Relaxed surfaces of NiMnSb (F-43m)

Miller indices refer to the conventional cell with roughly a = 5.9 Å. A slab's termination, or an adsorbate's site, needn't be the most stable one. Unless it was free, the lattice is the bulk crystal's, which may come from another functional.

A (110) slab (5 Mn, 5 Ni and 5 Sb atoms, net moment 20.7 μB), relaxed in r2SCAN:
15
Lattice="4.1649 0 0 0 5.89 0 0 0 22.6097" pbc="T T F"
Sb 0 2.913 7.038
Mn 0 5.84 7.217
Ni 2.082 4.376 7.275
Sb 2.082 0.039 9.223
Ni 0 1.496 9.229
Mn 2.082 2.957 9.214
Mn 0 0.027 11.305
Sb 0 2.975 11.305
Ni 2.082 4.455 11.305
Sb 2.082 0.039 13.387
Ni 0 1.496 13.38
Mn 2.082 2.957 13.396
Ni 2.082 4.376 15.335
Mn 0 5.84 15.393
Sb 0 2.913 15.571

A (111) slab (4 Mn, 4 Ni and 4 Sb atoms, net moment 16.9 μB), relaxed in r2SCAN with the first 6 atoms held:
12
Lattice="4.1649 0 0 -2.0824 3.6069 0 0 0 26.1821" pbc="T T F"
Mn 0 2.405 10.541
Ni 2.082 1.202 11.391
Sb 0 0 12.241
Mn 2.082 1.202 13.941
Ni 0 0 14.791
Sb 0 2.405 15.641
Mn 0 0 7.278
Ni 0 2.405 8.041
Sb 2.082 1.202 8.791
Mn 0 0 17.367
Ni 0 2.405 18.169
Sb 2.082 1.202 18.944

A (331) slab (8 Mn, 8 Ni and 8 Sb atoms, net moment 33.9 μB), relaxed in r2SCAN with the first 10 atoms held:
24
Lattice="4.1649 0 0 2.0824 9.0771 0 0 0 24.4144" pbc="T T F"
Ni 2.082 5.255 10.18
Sb 4.165 3.822 10.518
Mn 4.165 0.955 11.194
Ni 4.165 8.599 11.532
Sb 2.082 7.166 11.869
Mn 2.082 4.3 12.545
Ni 4.165 2.866 12.883
Sb 2.082 1.433 13.221
Mn 4.165 7.644 13.896
Ni 2.082 6.211 14.234
Mn 2.084 8.751 7.451
Ni 4.166 7.483 7.635
Sb 2.084 5.983 7.668
Mn 2.083 3.341 8.554
Ni 4.166 1.86 8.906
Sb 2.084 0.49 9.092
Mn 4.165 6.65 9.853
Sb 4.164 4.79 14.54
Mn 4.164 1.833 15.257
Ni 2.081 0.472 15.593
Sb 2.081 8.072 15.986
Mn 2.082 5.244 16.531
Ni 4.164 3.75 16.799
Sb 2.082 2.458 17.229

A (311) slab (12 Mn, 12 Ni and 12 Sb atoms, net moment 50.9 μB), relaxed in r2SCAN with the first 14 atoms held:
36
Lattice="7.2137 0 0 2.4046 7.9751 0 0 0 24.9354" pbc="T T F"
Mn 1.202 1.813 10.692
Mn 2.405 5.8 10.692
Sb 3.607 3.263 11.58
Sb 4.809 7.25 11.58
Ni 0 0 12.024
Ni 1.202 3.988 12.024
Mn 4.809 0.725 12.468
Mn 6.011 4.713 12.468
Sb 7.214 2.175 13.356
Sb 8.416 6.163 13.356
Ni 4.809 2.9 13.8
Ni 6.011 6.888 13.8
Mn 2.405 3.625 14.244
Mn 3.607 7.613 14.244
Sb 2.538 1.586 7.864
Sb 3.685 5.268 7.87
Ni 7.343 2.069 8.628
Ni 8.611 6.171 8.608
Mn 6.095 6.819 8.765
Mn 4.8 2.928 8.893
Mn 3.554 7.638 9
Sb 7.229 4.345 9.695
Sb 5.876 0.398 9.771
Ni 3.516 1.071 10.208
Ni 4.806 5.116 10.222
Sb 3.584 1.094 15.131
Sb 4.804 5.075 15.077
Ni 2.416 5.806 15.521
Ni 1.208 1.804 15.577
Mn 6.071 2.529 16.012
Mn 7.281 6.487 15.991
Sb 1.245 3.966 16.991
Sb 2.497 7.951 16.97
Ni 4.928 0.664 17.18
Ni 6.037 4.704 17.171
Mn 3.602 5.337 17.627
